Relaxed crystal structures

InZr2TiN5 (P63/mmc), relaxed in r2SCAN:
{"group": "P6_3/mmc", "cell": {"a": 3.502, "c": 23.108}, "sites": [["In", "2a", 0, 0, 0], ["Zr", "4f", "1/3", "2/3", 0.1336], ["Ti", "2b", 0, 0, 0.25], ["N", "2c", "1/3", "2/3", 0.25], ["N", "4e", 0, 0, 0.1608], ["N", "4f", "1/3", "2/3", 0.0499]]}

InZr2TiN5 (Cmc21), relaxed in r2SCAN:
{"group": "Cmc2_1", "cell": {"a": 3.099, "b": 10.367, "c": 13.144}, "sites": [["In", "4a", 0, 0.0048, 0], ["Zr", "4a", 0, 0.2666, 0.1125], ["Ti", "4a", 0, 0.2567, 0.3841], ["Zr", "4a", 0, 0.5172, 0.258], ["N", "4a", 0, 0.1676, 0.2563], ["N", "4a", 0, 0.3501, 0.5529], ["N", "4a", 0, 0.3518, 0.9401], ["N", "4a", 0, 0.0864, 0.653], ["N", "4a", 0, 0.1, 0.8519]]}

InZr2TiN5 (Cmcm), relaxed in r2SCAN:
{"group": "Cmcm", "cell": {"a": 3.114, "b": 10.153, "c": 13.589}, "sites": [["Ti", "4a", 0, 0, 0], ["Zr", "8f", 0, 0.2651, 0.1128], ["In", "4c", 0, 0.515, 0.25], ["N", "4c", 0, 0.167, 0.25], ["N", "8f", 0, 0.3696, 0.5415], ["N", "8f", 0, 0.0941, 0.6376]]}

InZr2TiN5 (Pnma), relaxed in r2SCAN:
{"group": "Pnma", "cell": {"a": 5.645, "b": 14.595, "c": 5.503}, "sites": [["Zr", "8d", 0.4328, 0.1115, 0.0246], ["Ti", "4a", 0, 0, 0], ["In", "4c", 0.9082, 0.25, 0.9656], ["N", "8d", 0.3178, 0.9685, 0.1846], ["N", "8d", 0.0614, 0.1312, 0.1246], ["N", "4c", 0.521, 0.25, 0.9123]]}

InZr2TiN5 (Pmn21), relaxed in r2SCAN:
{"group": "Pmn2_1", "cell": {"a": 14.521, "b": 5.671, "c": 5.561}, "sites": [["In", "2a", 0, 0.1611, 0], ["In", "2a", 0, 0.659, 0.4217], ["Zr", "4b", 0.1381, 0.1817, 0.4894], ["Zr", "4b", 0.1383, 0.685, 0.9301], ["Ti", "4b", 0.2444, 0.737, 0.4352], ["N", "2a", 0, 0.2732, 0.3747], ["N", "2a", 0, 0.7731, 0.0496], ["N", "4b", 0.118, 0.8134, 0.5867], ["N", "4b", 0.1194, 0.3128, 0.8389], ["N", "4b", 0.2172, 0.4328, 0.286], ["N", "4b", 0.2187, 0.9237, 0.1509]]}

InZr2TiN5 (Cm), relaxed in r2SCAN:
{"group": "Cm", "cell": {"a": 10.247, "b": 3.079, "c": 69.594, "beta": 92.62}, "sites": [["In", "2a", 0.655, 0, 0.0014], ["In", "2a", 0.9237, 0, 0.0205], ["In", "2a", 0.1981, 0, 0.0469], ["In", "2a", 0.4685, 0, 0.0689], ["Ti", "2a", -0.0443, 0, 0.1188], ["Ti", "2a", 0.677, 0, 0.1036], ["Zr", "2a", 0.2323, 0, 0.1415], ["N", "2a", 0.5931, 0, 0.1287], ["N", "2a", 0.3156, 0, 0.1115], ["N", "2a", 0.8801, 0, 0.1483], ["N", "2a", 0.0584, 0, 0.0949], ["Zr", "2a", 0.4868, 0, 0.1682], ["N", "2a", 0.1368, 0, 0.1678], ["Ti", "2a", -0.014, 0, 0.2153], ["Zr", "2a", 0.2416, 0, 0.1941], ["Zr", "2a", 0.7313, 0, 0.2364], ["N", "2a", 0.3582, 0, 0.2241], ["N", "2a", 0.6158, 0, 0.2067], ["N", "2a", 0.0841, 0, 0.2428], ["N", "2a", 0.8906, 0, 0.1882], ["Zr", "2a", 0.4882, 0, 0.2627], ["N", "2a", 0.8379, 0, 0.2627], ["Ti", "2a", 0.0162, 0, 0.3101], ["Zr", "2a", 0.748, 0, 0.289], ["Zr", "2a", 0.2844, 0, 0.3312], ["N", "2a", 0.6504, 0, 0.3188], ["N", "2a", 0.3817, 0, 0.3015], ["N", "2a", 0.9362, 0, 0.3375], ["N", "2a", 0.0959, 0, 0.2828], ["Zr", "2a", 0.5439, 0, 0.3575], ["N", "2a", 0.1942, 0, 0.3575], ["Ti", "2a", 0.0456, 0, 0.405], ["Zr", "2a", 0.3007, 0, 0.3839], ["Zr", "2a", 0.7903, 0, 0.426], ["N", "2a", 0.4164, 0, 0.4135], ["N", "2a", 0.6744, 0, 0.3963], ["N", "2a", 0.1423, 0, 0.4323], ["N", "2a", 0.9486, 0, 0.3775], ["Zr", "2a", 0.547, 0, 0.4524], ["N", "2a", 0.8967, 0, 0.4523], ["Ti", "2a", 0.0747, 0, 0.4998], ["Zr", "2a", 0.8065, 0, 0.4787], ["Zr", "2a", 0.3429, 0, 0.5209], ["N", "2a", 0.7094, 0, 0.5083], ["N", "2a", 0.4408, 0, 0.4911], ["N", "2a", 0.9951, 0, 0.5271], ["N", "2a", 0.1549, 0, 0.4723], ["Zr", "2a", 0.6028, 0, 0.5473], ["N", "2a", 0.2529, 0, 0.5471], ["Ti", "2a", 0.1041, 0, 0.5939], ["Zr", "2a", 0.3581, 0, 0.5737], ["Ti", "2a", 0.8437, 0, 0.6147], ["N", "2a", 0.4707, 0, 0.6037], ["N", "2a", 0.729, 0, 0.5851], ["N", "2a", 0.2039, 0, 0.62], ["N", "2a", 1.0046, 0, 0.5669], ["Zr", "2a", 0.5761, 0, 0.6344], ["N", "2a", 0.9414, 0, 0.6376], ["In", "2a", 0.2353, 0, 0.6705], ["In", "2a", 0.9717, 0, 0.6902], ["In", "2a", 0.7171, 0, 0.7152], ["In", "2a", 0.4625, 0, 0.7352], ["N", "2a", 0.1676, 0, 0.7831], ["N", "2a", 0.2744, 0, 0.7843], ["N", "2a", 0.4595, 0, 0.829], ["N", "2a", 0.5586, 0, 0.8238], ["N", "2a", 0.7483, 0, 0.8673], ["N", "2a", 0.8529, 0, 0.8711], ["N", "2a", 0.641, -0.5, 0.9094], ["N", "2a", 1.0421, 0, 0.9146], ["N", "2a", -0.0675, -0.5, 0.9553], ["N", "2a", 0.3257, 0, 0.9541]]}

Zr2TiN4 (Cmc21), relaxed in r2SCAN:
{"group": "Cmc2_1", "cell": {"a": 3.056, "b": 10.098, "c": 10.291}, "sites": [["Zr", "4a", 0, 0.6376, 0.076], ["Ti", "4a", 0, 0.6259, 0.4307], ["Zr", "4a", 0, 0.8852, 0.266], ["N", "4a", 0, 0.5339, 0.2617], ["N", "4a", 0, 0.0045, 0.994], ["N", "4a", 0, 0.2811, 0.1282], ["N", "4a", 0, 0.2572, 0.3873]]}

InZr2TiN5 (Cm), relaxed in r2SCAN:
{"group": "Cm", "cell": {"a": 10.273, "b": 3.091, "c": 65.704, "beta": 94.09}, "sites": [["In", "2a", 0.195, 0, 0.0042], ["In", "2a", 0.9362, 0, 0.0214], ["In", "2a", 0.6833, 0, 0.0486], ["In", "2a", 0.4701, 0, 0.0752], ["N", "2a", 0.82, 0, 0.0758], ["Ti", "2a", 1.0144, 0, 0.1232], ["Ti", "2a", 0.7404, 0, 0.101], ["Zr", "2a", 0.2854, 0, 0.1449], ["N", "2a", 0.6435, 0, 0.1341], ["N", "2a", 0.3735, 0, 0.1148], ["N", "2a", 0.9353, 0, 0.153], ["N", "2a", 0.1073, 0, 0.0974], ["Zr", "2a", 0.5511, 0, 0.1728], ["N", "2a", 0.1994, 0, 0.1738], ["Ti", "2a", 1.0587, 0, 0.2235], ["Zr", "2a", 0.3103, 0, 0.2011], ["Zr", "2a", 0.8082, 0, 0.2459], ["N", "2a", 0.4339, 0, 0.2332], ["N", "2a", 0.6886, 0, 0.2148], ["N", "2a", 0.163, 0, 0.253], ["N", "2a", 0.9582, 0, 0.1951], ["Zr", "2a", 0.5693, 0, 0.2738], ["N", "2a", 0.9201, 0, 0.274], ["Ti", "2a", 0.1062, 0, 0.324], ["Zr", "2a", 0.8344, 0, 0.3018], ["Zr", "2a", 0.3782, 0, 0.3464], ["N", "2a", 0.7418, 0, 0.3333], ["N", "2a", 0.4701, 0, 0.3149], ["N", "2a", 1.0305, 0, 0.3531], ["N", "2a", 0.1814, 0, 0.2952], ["Zr", "2a", 0.6425, 0, 0.3743], ["N", "2a", 0.292, 0, 0.3743], ["Ti", "2a", 0.1518, 0, 0.4244], ["Zr", "2a", 0.4036, 0, 0.4021], ["Zr", "2a", 0.9001, 0, 0.4467], ["N", "2a", 0.5243, 0, 0.4336], ["N", "2a", 0.7792, 0, 0.4152], ["N", "2a", 0.2535, 0, 0.4534], ["N", "2a", 1.05, 0, 0.3954], ["Zr", "2a", 0.661, 0, 0.4746], ["N", "2a", 1.0115, 0, 0.4746], ["Ti", "2a", 0.1973, 0, 0.5247], ["Zr", "2a", 0.9254, 0, 0.5024], ["Zr", "2a", 0.4694, 0, 0.5471], ["N", "2a", 0.8336, 0, 0.5338], ["N", "2a", 0.562, 0, 0.5155], ["N", "2a", 1.1221, 0, 0.5536], ["N", "2a", 0.273, 0, 0.4957], ["Zr", "2a", 0.7342, 0, 0.575], ["N", "2a", 0.3833, 0, 0.5748], ["Ti", "2a", 0.2428, 0, 0.6244], ["Zr", "2a", 0.4941, 0, 0.603], ["Ti", "2a", 0.9911, 0, 0.6464], ["N", "2a", 0.6113, 0, 0.6343], ["N", "2a", 0.8676, 0, 0.6152], ["N", "2a", 0.3504, 0, 0.6523], ["N", "2a", 0.1395, 0, 0.5958], ["Zr", "2a", 0.7348, 0, 0.6685], ["N", "2a", 1.0905, 0, 0.6717], ["N", "2a", 0.8432, 0, 0.6962], ["In", "2a", 0.49, 0, 0.6991], ["In", "2a", 0.7293, 0, 0.7236], ["In", "2a", 0.9919, 0, 0.753], ["In", "2a", 0.2641, 0, 0.769], ["N", "2a", 0.5011, 0, 0.8212], ["N", "2a", 0.6051, 0, 0.8186], ["N", "2a", 0.8002, 0, 0.8639], ["N", "2a", 0.9068, 0, 0.8655], ["N", "2a", 0.1002, 0, 0.9122], ["N", "2a", 0.1999, 0, 0.9074], ["N", "2a", 0.3938, 0, 0.9536], ["N", "2a", 0.5003, 0, 0.9558]]}

InZr2TiN5 (P21), relaxed in r2SCAN:
{"group": "P2_1", "cell": {"a": 6.168, "b": 13.219, "c": 5.43, "beta": 106.6}, "sites": [["Ti", "2a", 0.0376, -0.0022, -0.0035], ["Ti", "2a", 0.5391, 0, 0.0013], ["Zr", "2a", 0.135, 0.1101, 0.5297], ["In", "2a", 0.6361, 0.1148, 0.5292], ["In", "2a", 0.1267, 0.3838, 0.5287], ["Zr", "2a", 0.6267, 0.3877, 0.5326], ["Zr", "2a", 0.2557, 0.2527, 0.0282], ["Zr", "2a", 0.7561, 0.2451, 0.0306], ["N", "2a", 0.0796, 0.2444, 0.3172], ["N", "2a", 0.5792, 0.2539, 0.3172], ["N", "2a", 0.1812, 0.5451, 0.7451], ["N", "2a", 0.6937, 0.5418, 0.7389], ["N", "2a", 0.1912, 0.9557, 0.7417], ["N", "2a", 0.6815, 0.9534, 0.7473], ["N", "2a", 0.029, 0.6426, 0.1736], ["N", "2a", 0.5468, 0.6437, 0.1674], ["N", "2a", 0.0576, 0.8539, 0.1691], ["N", "2a", 0.5403, 0.8547, 0.1741]]}

InZr2TiN5 (Pnma), relaxed in r2SCAN:
{"group": "Pnma", "cell": {"a": 27.966, "b": 3.433, "c": 5.224}, "sites": [["In", "4c", 0.2198, 0.25, 0.1895], ["Zr", "4c", 0.0894, 0.25, 0.1168], ["Zr", "4c", 0.3479, 0.25, 0.1825], ["Ti", "4c", 0.4572, 0.25, 0.0483], ["N", "4c", 0.0292, 0.25, 0.3728], ["N", "4c", 0.1622, 0.25, 0.9067], ["N", "4c", 0.2829, 0.25, 0.9436], ["N", "4c", 0.3913, 0.25, 0.8614], ["N", "4c", 0.4238, 0.25, 0.3593]]}

Zr2TiN4 (Pnma), relaxed in r2SCAN:
{"group": "Pnma", "cell": {"a": 21.052, "b": 3.415, "c": 5.25}, "sites": [["Zr", "4c", 0.119, 0.25, 0.116], ["Zr", "4c", 0.2982, 0.25, 0.1818], ["Ti", "4c", 0.443, 0.25, 0.0464], ["N", "4c", 0.0385, 0.25, 0.37], ["N", "4c", 0.2159, 0.25, 0.9097], ["N", "4c", 0.3564, 0.25, 0.8607], ["N", "4c", 0.3975, 0.25, 0.3555]]}
